Relaxed crystal structures

HgNi3O4 (P-3m1), relaxed in r2SCAN+U:
{"group": "P-3m1", "cell": {"a": 3.048, "c": 10.784}, "sites": [["Hg", "1a", 0, 0, 0], ["Ni", "1b", 0, 0, 0.5], ["Ni", "2d", "1/3", "2/3", 0.2807], ["O", "2c", 0, 0, 0.1853], ["O", "2d", "1/3", "2/3", 0.6086]]}

HgNi8O9 (R-3m), relaxed in r2SCAN+U:
{"group": "R-3m", "cell": {"a": 2.998, "c": 68.446}, "sites": [["Hg", "3a", 0, 0, 0], ["Ni", "6c", 0, 0, 0.2888], ["Ni", "6c", 0, 0, 0.0796], ["Ni", "6c", 0, 0, 0.4478], ["Ni", "6c", 0, 0, 0.1841], ["O", "6c", 0, 0, 0.0293], ["O", "6c", 0, 0, 0.3956], ["O", "6c", 0, 0, 0.2363], ["O", "6c", 0, 0, 0.1318], ["O", "3b", 0, 0, 0.5]]}

HgNi6O7 (P-3m1), relaxed in r2SCAN+U:
{"group": "P-3m1", "cell": {"a": 3.009, "c": 17.998}, "sites": [["Hg", "1a", 0, 0, 0], ["Ni", "2d", "1/3", "2/3", 0.1692], ["Ni", "2c", 0, 0, 0.3021], ["Ni", "2d", "1/3", "2/3", 0.566], ["O", "2c", 0, 0, 0.1112], ["O", "2d", "1/3", "2/3", 0.7638], ["O", "2d", "1/3", "2/3", 0.3681], ["O", "1b", 0, 0, 0.5]]}

HgNi5O6 (R-3m), relaxed in r2SCAN+U:
{"group": "R-3m", "cell": {"a": 3.018, "c": 46.773}, "sites": [["Hg", "3a", 0, 0, 0], ["Ni", "6c", 0, 0, 0.2683], ["Ni", "6c", 0, 0, 0.116], ["Ni", "3b", 0, 0, 0.5], ["O", "6c", 0, 0, 0.0428], ["O", "6c", 0, 0, 0.4241], ["O", "6c", 0, 0, 0.192]]}

MgHgNi2O4 (P-3m1), relaxed in r2SCAN+U:
{"group": "P-3m1", "cell": {"a": 3.054, "c": 10.813}, "sites": [["Hg", "1a", 0, 0, 0], ["Mg", "1b", 0, 0, 0.5], ["Ni", "2d", "1/3", "2/3", 0.2801], ["O", "2c", 0, 0, 0.1847], ["O", "2d", "1/3", "2/3", 0.6085]]}

HgNi4O5 (R-3m), relaxed in r2SCAN+U:
{"group": "R-3m", "cell": {"a": 3.03, "c": 39.559}, "sites": [["Hg", "3a", 0, 0, 0], ["Ni", "6c", 0, 0, 0.4101], ["Ni", "6c", 0, 0, 0.1368], ["O", "6c", 0, 0, 0.0506], ["O", "6c", 0, 0, 0.2263], ["O", "3b", 0, 0, 0.5]]}

Mg2HgNi3O6 (R-3m), relaxed in r2SCAN+U:
{"group": "R-3m", "cell": {"a": 3.026, "c": 46.856}, "sites": [["Hg", "3a", 0, 0, 0], ["Ni", "6c", 0, 0, 0.2684], ["Mg", "6c", 0, 0, 0.1159], ["Ni", "3b", 0, 0, 0.5], ["O", "6c", 0, 0, 0.0427], ["O", "6c", 0, 0, 0.4241], ["O", "6c", 0, 0, 0.1922]]}

LiHg2Ni4AlO8 (P2/m), relaxed in r2SCAN+U:
{"group": "P2/m", "cell": {"a": 5.215, "b": 3.009, "c": 10.723, "beta": 89.64}, "sites": [["Hg", "1a", 0, 0, 0], ["Hg", "1e", 0.5, 0.5, 0], ["Al", "1c", 0, 0, 0.5], ["Li", "1h", 0.5, 0.5, 0.5], ["Ni", "2m", 0.3563, 0, 0.2862], ["Ni", "2n", 0.848, 0.5, 0.2817], ["O", "2m", 0.0256, 0, 0.1859], ["O", "2n", 0.5158, 0.5, 0.1875], ["O", "2m", 0.7056, 0, 0.3944], ["O", "2n", 0.1568, 0.5, 0.4017]]}

HgNi3O4 (P-3m1), relaxed in r2SCANh:
{"group": "P-3m1", "cell": {"a": 3.033, "c": 10.742}, "sites": [["Hg", "1a", 0, 0, 0], ["Ni", "1b", 0, 0, 0.5], ["Ni", "2d", "1/3", "2/3", 0.2807], ["O", "2c", 0, 0, 0.1856], ["O", "2d", "1/3", "2/3", 0.6086]]}

HgNi3O4 (P63/mmc), relaxed in r2SCAN+U:
{"group": "P6_3/mmc", "cell": {"a": 3.048, "c": 21.569}, "sites": [["Hg", "2b", 0, 0, 0.25], ["Ni", "2a", 0, 0, 0], ["Ni", "4f", "1/3", "2/3", 0.6096], ["O", "4e", 0, 0, 0.1574], ["O", "4f", "1/3", "2/3", 0.0543]]}

HgNi3O4 (R-3m), relaxed in r2SCAN+U:
{"group": "R-3m", "cell": {"a": 3.03, "c": 31.083}, "sites": [["Hg", "3a", 0, 0, 0], ["Ni", "3b", 0, 0, 0.5], ["Ni", "6c", 0, 0, 0.2429], ["O", "6c", 0, 0, 0.388], ["O", "6c", 0, 0, 0.1288]]}
